Relaxed structures: P63mc AlN(11-20) on P-4m2 Si3Ge(112) [diamond structure (110)]

3 cells of AlN(11-20) on 2 of Si3Ge(112), with [1-100] along [1-10]; the film is strained by +4.0% and +1.8% in the plane and −1.2% along its normal. The learned potential PET-MAD placed the film on the substrate, for up to three pairs of terminations. DFT then relaxed up to 6 Å on each side of the interface, with the rest of the substrate held and the rest of the film rigid, and the same atoms of each slab alone.

The interface (72 Al, 24 Ge, 8 H, 72 N and 72 Si atoms), relaxed in r2SCAN+rVV10:
248
Lattice="5.4703 0 0 0 15.5087 0 0 0 56" pbc="T T F"
H 3.58 1.839 7.525
H 0.528 3.796 7.51
H 3.625 5.804 7.495
H 0.485 7.722 7.537
H 3.58 9.593 7.525
H 0.528 11.55 7.51
H 3.625 13.559 7.495
H 0.485 15.477 7.537
Si 1.407 3.798 8.718
Ge 2.717 5.775 8.735
Si 1.407 11.552 8.718
Ge 2.717 13.53 8.735
Si 2.723 1.865 8.751
Si 1.353 7.719 8.754
Si 2.723 9.62 8.751
Si 1.353 15.473 8.754
Si 4.115 1.853 10.638
Ge 0.006 3.818 10.647
Si 4.115 9.607 10.638
Ge 0.006 11.573 10.647
Si 4.096 5.774 10.673
Si 5.467 7.686 10.666
Si 4.096 13.529 10.673
Si 5.467 15.441 10.666
Ge 2.735 1.874 12.59
Si 1.366 3.836 12.613
Si 2.737 5.747 12.595
Si 1.374 7.663 12.57
Ge 2.735 9.629 12.59
Si 1.366 11.59 12.613
Si 2.737 13.502 12.595
Si 1.374 15.418 12.57
Si 4.103 1.885 14.546
Si 0 3.805 14.527
Si 4.103 5.724 14.507
Ge 0 7.682 14.527
Si 4.103 9.64 14.546
Si 0 11.559 14.527
Si 4.103 13.478 14.507
Ge 0 15.436 14.527
Si 1.368 3.794 16.446
Si 1.368 11.549 16.446
Si 2.735 1.875 16.465
Ge 2.735 5.752 16.465
Si 1.368 7.71 16.484
Si 2.735 9.629 16.465
Ge 2.735 13.507 16.465
Si 1.368 15.465 16.484
Si 4.103 1.865 18.385
Ge 0 3.823 18.404
Si 4.103 5.781 18.423
Si 0 7.7 18.404
Si 4.103 9.619 18.385
Ge 0 11.577 18.404
Si 4.103 13.535 18.423
Si 0 15.454 18.404
Ge 2.735 1.893 20.342
Si 2.735 5.77 20.342
Si 1.368 7.69 20.323
Ge 2.735 9.648 20.342
Si 2.735 13.525 20.342
Si 1.368 15.444 20.323
Si 1.368 3.851 20.362
Si 1.368 11.606 20.362
Si 4.103 1.922 22.3
Si 0 3.841 22.281
Si 4.103 5.76 22.262
Ge 0 7.718 22.281
Si 4.103 9.676 22.3
Si 0 11.595 22.281
Si 4.103 13.514 22.262
Ge 0 15.472 22.281
Si 2.735 1.911 24.22
Si 1.368 3.831 24.2
Ge 2.735 5.789 24.22
Si 1.368 7.746 24.239
Si 2.735 9.666 24.22
Si 1.368 11.585 24.2
Ge 2.735 13.543 24.22
Si 1.368 15.501 24.239
Si 5.436 7.699 26.095
Si 4.102 9.634 26.088
Ge 5.434 11.591 26.08
Si 4.067 1.893 26.201
Ge 5.469 3.814 26.183
Si 4.095 5.752 26.21
Si 4.099 13.558 26.221
Si 5.467 15.479 26.204
Si 1.438 7.695 27.883
Ge 2.77 9.676 28.028
Si 1.365 11.618 27.951
Si 2.679 5.736 28.132
Si 1.413 15.393 28.117
Ge 2.725 1.9 28.247
Si 1.252 3.859 28.235
Si 2.739 13.455 28.167
Ge 0.143 7.715 29.789
Si 4.305 9.668 29.835
Si 0.089 11.633 29.851
Si 3.961 6.134 30.085
Ge 0.509 0.23 30.288
Si 4.124 1.811 30.276
Si 5.388 3.985 30.293
Si 3.764 13.068 30.321
N 1.171 3.963 31.683
N 3.101 6.526 31.674
N 3.199 1.492 31.783
Al 1.361 2.018 31.777
Al 1.393 7.511 31.817
Al 3.108 10.06 31.838
N 3.056 12.062 31.759
Al 1.218 12.551 31.775
N 1.238 14.524 31.786
Al 3.117 14.999 31.769
Al 2.923 4.673 31.874
N 1.513 9.287 32.092
Al 4.072 7.393 33.215
N 0.392 1.529 33.332
Al 4.072 2.138 33.341
N 3.975 4.069 33.286
Al 0.3 4.764 33.277
N 0.38 6.669 33.252
N 4.107 9.318 33.338
Al 0.414 9.972 33.336
N 0.335 11.933 33.341
Al 4.019 12.57 33.324
Al 0.348 15.098 33.342
N 4.02 14.505 33.36
N 3.095 1.55 34.846
N 1.27 4.132 34.797
Al 3.075 4.79 34.84
N 3.106 6.721 34.768
Al 1.287 7.384 34.812
Al 3.102 9.924 34.834
N 3.082 11.889 34.834
Al 1.297 2.187 34.854
N 1.299 9.307 34.919
Al 1.28 12.527 34.855
N 1.289 14.477 34.861
Al 3.083 15.113 34.868
Al 4.016 7.368 36.349
N 0.351 1.557 36.373
Al 4.017 2.192 36.381
N 4.015 4.139 36.356
Al 0.355 4.786 36.362
N 0.357 6.713 36.352
N 4.024 9.301 36.386
Al 0.354 9.946 36.39
N 0.344 11.896 36.385
Al 4.012 12.521 36.371
N 4.021 14.475 36.385
Al 0.352 15.11 36.382
N 3.084 1.552 37.904
Al 1.277 2.192 37.904
N 1.284 4.138 37.904
Al 3.091 4.776 37.904
N 3.084 6.722 37.904
Al 1.277 7.362 37.904
N 1.284 9.307 37.904
Al 3.091 9.946 37.904
N 3.084 11.891 37.904
Al 1.277 12.531 37.904
N 1.284 14.477 37.904
Al 3.091 15.115 37.904
N 0.349 1.552 39.437
Al 4.013 2.192 39.437
N 4.019 4.138 39.436
Al 0.356 4.776 39.436
N 0.349 6.722 39.437
Al 4.013 7.362 39.437
N 4.019 9.307 39.436
Al 0.356 9.946 39.436
N 0.349 11.891 39.437
Al 4.013 12.531 39.437
N 4.019 14.477 39.436
Al 0.356 15.115 39.436
N 3.084 1.552 40.969
Al 1.277 2.192 40.969
N 1.284 4.138 40.968
Al 3.091 4.776 40.968
N 3.084 6.722 40.969
Al 1.277 7.362 40.969
N 1.284 9.307 40.968
Al 3.091 9.946 40.968
N 3.084 11.891 40.969
Al 1.277 12.531 40.969
N 1.284 14.477 40.968
Al 3.091 15.115 40.968
N 0.349 1.552 42.501
Al 4.013 2.192 42.501
N 4.019 4.138 42.501
Al 0.356 4.776 42.5
N 0.349 6.722 42.501
Al 4.013 7.362 42.501
N 4.019 9.307 42.501
Al 0.356 9.946 42.5
N 0.349 11.891 42.501
Al 4.013 12.531 42.501
N 4.019 14.477 42.501
Al 0.356 15.115 42.5
N 3.081 1.55 44.031
Al 1.278 2.192 44.029
N 1.286 4.136 44.031
Al 3.089 4.777 44.029
N 3.081 6.72 44.031
Al 1.278 7.362 44.029
N 1.286 9.305 44.031
Al 3.089 9.947 44.029
N 3.081 11.89 44.031
Al 1.278 12.532 44.029
N 1.286 14.475 44.031
Al 3.089 15.116 44.029
Al 4.015 2.19 45.542
Al 0.351 4.775 45.542
Al 4.015 7.359 45.542
Al 0.351 9.945 45.542
Al 4.015 12.529 45.542
Al 0.351 15.114 45.542
N 0.356 1.554 45.56
N 4.011 4.138 45.559
N 0.356 6.724 45.56
N 4.011 9.308 45.559
N 0.356 11.894 45.56
N 4.011 14.477 45.559
N 3.078 1.538 47.111
Al 1.289 2.178 47.144
N 1.288 4.123 47.111
Al 3.077 4.763 47.143
N 3.078 6.708 47.111
Al 1.289 7.348 47.144
N 1.288 9.292 47.111
Al 3.077 9.932 47.143
N 3.078 11.877 47.111
Al 1.289 12.518 47.144
N 1.288 14.462 47.111
Al 3.077 15.102 47.143
Al 4.193 2.296 48.404
Al 0.172 4.88 48.404
Al 4.193 7.465 48.404
Al 0.172 10.05 48.404
Al 4.193 12.635 48.404
Al 0.172 15.22 48.404
N 0.317 1.485 48.563
N 4.048 4.07 48.562
N 0.317 6.654 48.563
N 4.048 9.239 48.562
N 0.317 11.824 48.563
N 4.048 14.409 48.562

The strained slab of P63mc AlN(11-20) alone (72 Al and 72 N atoms), relaxed in r2SCAN+rVV10:
144
Lattice="5.4703 0 0 0 15.5087 0 0 0 30.24" pbc="T T F"
N 3.032 1.601 6.748
N 1.292 4.186 6.748
N 3.032 6.771 6.748
N 1.292 9.355 6.748
N 3.032 11.94 6.748
N 1.292 14.525 6.748
Al 1.433 2.408 6.908
Al 2.891 4.992 6.908
Al 1.433 7.577 6.908
Al 2.89 10.162 6.908
Al 1.433 12.747 6.908
Al 2.89 15.332 6.908
N 0.323 1.652 8.209
Al 4.002 2.291 8.173
N 4.001 4.237 8.209
Al 0.322 4.876 8.173
N 0.323 6.822 8.209
Al 4.002 7.461 8.173
N 4.001 9.406 8.209
Al 0.322 10.046 8.172
N 0.323 11.991 8.209
Al 4.002 12.63 8.173
N 4.001 14.576 8.209
Al 0.322 15.215 8.173
N 3.068 1.669 9.759
Al 1.258 2.304 9.773
N 1.255 4.253 9.759
Al 3.066 4.889 9.773
N 3.068 6.838 9.759
Al 1.258 7.474 9.773
N 1.255 9.423 9.759
Al 3.066 10.059 9.773
N 3.068 12.008 9.759
Al 1.258 12.643 9.773
N 1.255 14.593 9.759
Al 3.066 15.228 9.773
N 0.324 1.664 11.292
Al 3.99 2.305 11.287
N 4 4.249 11.291
Al 0.333 4.89 11.286
N 0.324 6.834 11.292
Al 3.99 7.474 11.287
N 4 9.418 11.291
Al 0.333 10.059 11.286
N 0.324 12.003 11.292
Al 3.99 12.644 11.287
N 4 14.588 11.291
Al 0.333 15.229 11.286
N 3.061 1.667 12.822
Al 1.255 2.306 12.822
N 1.262 4.252 12.821
Al 3.068 4.891 12.821
N 3.061 6.836 12.822
Al 1.255 7.476 12.822
N 1.262 9.422 12.821
Al 3.068 10.06 12.821
N 3.061 12.006 12.822
Al 1.255 12.646 12.822
N 1.262 14.591 12.821
Al 3.068 15.23 12.821
N 0.326 1.667 14.354
Al 3.99 2.306 14.354
N 3.997 4.252 14.354
Al 0.333 4.891 14.353
N 0.326 6.836 14.354
Al 3.99 7.476 14.354
N 3.997 9.422 14.354
Al 0.333 10.06 14.353
N 0.326 12.006 14.354
Al 3.99 12.646 14.354
N 3.997 14.591 14.354
Al 0.333 15.23 14.353
N 3.061 1.667 15.886
Al 1.255 2.306 15.886
N 1.262 4.252 15.886
Al 3.068 4.891 15.886
N 3.061 6.836 15.886
Al 1.255 7.476 15.886
N 1.262 9.422 15.886
Al 3.068 10.06 15.886
N 3.061 12.006 15.886
Al 1.255 12.646 15.886
N 1.262 14.591 15.886
Al 3.068 15.23 15.886
N 0.326 1.667 17.419
Al 3.99 2.306 17.419
N 3.997 4.252 17.418
Al 0.333 4.891 17.418
N 0.326 6.836 17.419
Al 3.99 7.476 17.419
N 3.997 9.422 17.418
Al 0.333 10.06 17.418
N 0.326 12.006 17.419
Al 3.99 12.646 17.419
N 3.997 14.591 17.418
Al 0.333 15.23 17.418
N 3.059 1.665 18.948
Al 1.256 2.307 18.947
N 1.263 4.25 18.949
Al 3.067 4.891 18.947
N 3.059 6.834 18.948
Al 1.256 7.476 18.947
N 1.263 9.42 18.949
Al 3.067 10.061 18.947
N 3.059 12.004 18.948
Al 1.256 12.646 18.947
N 1.263 14.589 18.949
Al 3.067 15.23 18.947
N 0.334 1.669 20.477
Al 3.992 2.304 20.459
N 3.988 4.252 20.477
Al 0.328 4.89 20.459
N 0.334 6.838 20.477
Al 3.992 7.474 20.459
N 3.988 9.422 20.477
Al 0.328 10.059 20.459
N 0.334 12.008 20.477
Al 3.992 12.643 20.459
N 3.988 14.591 20.477
Al 0.328 15.229 20.459
N 3.056 1.653 22.029
N 1.265 4.237 22.029
N 3.056 6.822 22.029
N 1.265 9.407 22.029
N 3.056 11.992 22.029
N 1.265 14.576 22.029
Al 1.267 2.293 22.062
Al 3.054 4.877 22.06
Al 1.267 7.462 22.062
Al 3.054 10.047 22.06
Al 1.267 12.632 22.062
Al 3.054 15.217 22.06
Al 4.17 2.41 23.322
Al 0.149 4.995 23.321
Al 4.17 7.58 23.322
Al 0.149 10.164 23.321
Al 4.17 12.749 23.322
Al 0.149 15.334 23.321
N 0.294 1.599 23.48
N 4.025 4.184 23.48
N 0.294 6.769 23.48
N 4.025 9.354 23.48
N 0.294 11.938 23.48
N 4.025 14.523 23.48
